Relaxed structures: P63/mmc Mg(0001) on Pm-3n Cr3Si(111)

4 cells of Mg(0001) on 1 of Cr3Si(111), with [1-210] along [10-1]; the film is strained by +0.5% and +0.5% in the plane and −0.1% along its normal. The learned potential PET-MAD placed the film on the substrate, for up to three pairs of terminations. DFT then relaxed up to 6 Å on each side of the interface, with the rest of the substrate held and the rest of the film rigid, and the same atoms of each slab alone.

The interface (27 Cr, 20 Mg and 9 Si atoms), relaxed in r2SCAN+rVV10:
56
Lattice="6.3158 0 0 -3.1579 5.4696 0 0 0 38.4" pbc="T T F"
Si 3.155 5.469 7.596
Cr 3.946 0.476 8.372
Cr 1.601 1.816 8.371
Cr 3.93 3.178 8.371
Si -0.001 3.647 8.965
Cr 1.586 0.097 9.478
Cr 5.441 1.328 9.479
Cr 2.447 4.05 9.482
Si 3.159 1.825 10.269
Cr 0.795 2.3 10.86
Cr -1.565 3.633 10.861
Cr 0.769 5.009 10.86
Si 0.001 0.002 11.451
Cr 2.371 0.439 12.124
Cr 4.752 1.836 12.123
Cr 2.353 3.199 12.124
Si 0.001 3.648 12.787
Cr 0.778 1.361 13.432
Cr -2.367 4.117 13.431
Cr 1.592 5.463 13.434
Si 3.158 1.825 14.034
Cr -0.807 2.265 14.712
Cr 1.603 3.642 14.712
Cr -0.792 5.039 14.714
Si 0.003 0.002 15.409
Cr 3.944 0.491 16.002
Cr 1.613 1.81 16.004
Cr 3.921 3.169 16.001
Si 0 3.647 16.523
Cr -0.725 1.378 17.38
Cr 2.326 4.15 17.381
Cr -1.595 5.41 17.383
Si 3.16 1.824 17.99
Cr 0.833 2.469 18.463
Cr -1.432 3.515 18.465
Cr 0.616 4.959 18.462
Mg 1.703 0.617 20.267
Mg 4.944 1.161 20.268
Mg 2.848 3.694 20.268
Mg 0.005 3.649 20.829
Mg -3.154 5.468 22.997
Mg 3.191 0.037 23.141
Mg 1.599 2.69 23.142
Mg 4.692 2.741 23.139
Mg 1.581 0.911 25.717
Mg 4.739 0.911 25.717
Mg 0.002 3.646 25.717
Mg 3.16 3.646 25.717
Mg 0.003 0 28.309
Mg 3.161 0 28.309
Mg -1.576 2.735 28.309
Mg 1.582 2.735 28.309
Mg 1.581 0.912 30.919
Mg 4.739 0.912 30.919
Mg 0.002 3.646 30.919
Mg 3.16 3.646 30.919

The slab of Pm-3n Cr3Si(111) alone (27 Cr and 9 Si atoms), relaxed in r2SCAN+rVV10:
36
Lattice="6.3158 0 0 -3.1579 5.4696 0 0 0 24" pbc="T T F"
Si 3.155 5.469 6.603
Cr 3.946 0.476 7.379
Cr 1.601 1.816 7.378
Cr 3.93 3.178 7.378
Si -0.001 3.647 7.972
Cr 1.586 0.097 8.485
Cr 5.441 1.328 8.486
Cr 2.447 4.05 8.489
Si 3.159 1.825 9.276
Cr 0.795 2.3 9.867
Cr -1.565 3.633 9.868
Cr 0.769 5.009 9.867
Si 0.001 0.002 10.458
Cr 2.371 0.439 11.131
Cr 4.752 1.836 11.13
Cr 2.353 3.199 11.131
Si 0.001 3.648 11.794
Cr 0.778 1.353 12.437
Cr -2.374 4.121 12.436
Cr 1.598 5.468 12.439
Si 3.157 1.825 13.037
Cr -0.813 2.269 13.723
Cr 1.601 3.635 13.724
Cr -0.786 5.04 13.724
Si 0.003 0.001 14.43
Cr 3.935 0.488 14.998
Cr 1.615 1.821 15.001
Cr 3.928 3.163 15
Si 0 3.646 15.552
Cr -0.695 1.418 16.403
Cr 2.276 4.159 16.399
Cr -1.58 5.361 16.403
Si 3.158 1.824 16.98
Cr 0.814 2.345 17.436
Cr -1.533 3.593 17.438
Cr 0.726 5.003 17.436

The strained slab of P63/mmc Mg(0001) alone (20 Mg atoms), relaxed in r2SCAN+rVV10:
20
Lattice="6.3158 0 0 -3.1579 5.4696 0 0 0 24" pbc="T T F"
Mg 1.579 0.91 6.801
Mg 4.737 0.91 6.801
Mg 0 3.645 6.802
Mg 3.158 3.645 6.801
Mg -1.576 2.732 9.411
Mg 1.582 2.734 9.411
Mg -3.155 5.468 9.412
Mg 0.002 5.468 9.411
Mg 1.582 0.909 11.997
Mg 4.74 0.909 11.997
Mg 0.003 3.644 11.997
Mg 3.161 3.644 11.997
Mg -1.575 2.733 14.589
Mg 1.583 2.733 14.589
Mg -3.154 5.468 14.589
Mg 0.004 5.468 14.589
Mg 1.582 0.91 17.199
Mg 4.74 0.91 17.199
Mg 0.003 3.644 17.199
Mg 3.161 3.644 17.199

The interface (27 Cr, 20 Mg and 9 Si atoms), relaxed in r2SCAN+rVV10:
56
Lattice="6.3158 0 0 -3.1579 5.4696 0 0 0 35.84" pbc="T T F"
Cr 3.902 0.498 6.611
Cr 1.645 1.839 6.611
Cr 3.929 3.13 6.611
Si 0 3.646 7.079
Cr 1.58 0.12 7.648
Cr 5.423 1.306 7.649
Cr 2.475 4.045 7.653
Si 3.16 1.824 8.509
Cr 0.788 2.304 9.02
Cr -1.556 3.638 9.023
Cr 0.77 5 9.021
Si 0.001 0.002 9.638
Cr 2.367 0.433 10.311
Cr 4.759 1.834 10.309
Cr 2.35 3.205 10.31
Si 0.001 3.647 10.964
Cr 4.737 0 11.59
Cr 0.79 1.367 11.59
Cr -2.368 4.102 11.59
Si 3.157 1.825 12.218
Cr -0.797 2.272 12.878
Cr 1.59 3.645 12.882
Cr -0.792 5.025 12.882
Si -0.001 0.002 13.569
Cr 3.927 0.477 14.168
Cr 1.606 1.829 14.172
Cr 3.938 3.163 14.172
Si -0.001 3.645 14.754
Cr -0.77 1.424 15.488
Cr 2.311 4.09 15.48
Cr -1.54 5.425 15.483
Si 3.159 1.824 16.183
Cr 0.794 2.388 16.717
Cr -1.485 3.583 16.723
Cr 0.681 4.963 16.718
Si 3.156 5.463 17.206
Mg 1.811 0.742 18.836
Mg 4.765 1.196 18.833
Mg 2.896 3.526 18.841
Mg 0.001 3.645 19.121
Mg 3.152 5.468 21.477
Mg 3.187 0.01 21.556
Mg 1.572 2.699 21.555
Mg 4.709 2.745 21.553
Mg 1.575 0.905 24.14
Mg 4.733 0.905 24.14
Mg -0.004 3.64 24.14
Mg 3.154 3.64 24.14
Mg 1.577 2.729 26.732
Mg 4.734 2.729 26.732
Mg -0.002 5.464 26.732
Mg 3.156 5.464 26.732
Mg 1.575 0.906 29.343
Mg 4.733 0.906 29.343
Mg -0.004 3.641 29.343
Mg 3.154 3.641 29.343

The slab of Pm-3n Cr3Si(111) alone (27 Cr and 9 Si atoms), relaxed in r2SCAN+rVV10:
36
Lattice="6.3158 0 0 -3.1579 5.4696 0 0 0 24" pbc="T T F"
Cr 3.902 0.498 6.605
Cr 1.645 1.839 6.605
Cr 3.929 3.13 6.605
Si 0 3.646 7.072
Cr 1.58 0.12 7.642
Cr 5.423 1.306 7.643
Cr 2.475 4.045 7.647
Si 3.16 1.824 8.503
Cr 0.788 2.304 9.014
Cr -1.556 3.638 9.016
Cr 0.77 5 9.015
Si 0.001 0.002 9.631
Cr 2.367 0.433 10.304
Cr 4.759 1.834 10.303
Cr 2.35 3.205 10.303
Si 0.001 3.647 10.958
Cr 4.737 0 11.583
Cr 0.79 1.367 11.583
Cr -2.368 4.102 11.583
Si 3.157 1.824 12.207
Cr -0.807 2.267 12.887
Cr 1.597 3.64 12.889
Cr -0.789 5.033 12.89
Si 0.001 0.001 13.574
Cr 3.932 0.463 14.147
Cr 1.592 1.832 14.149
Cr 3.947 3.175 14.148
Si -0.001 3.645 14.761
Cr -0.7 1.429 15.537
Cr 2.271 4.148 15.534
Cr -1.568 5.361 15.534
Si 3.16 1.824 16.063
Cr 0.826 2.33 16.656
Cr -1.547 3.59 16.661
Cr 0.722 5.015 16.656
Si -3.158 5.468 17.384
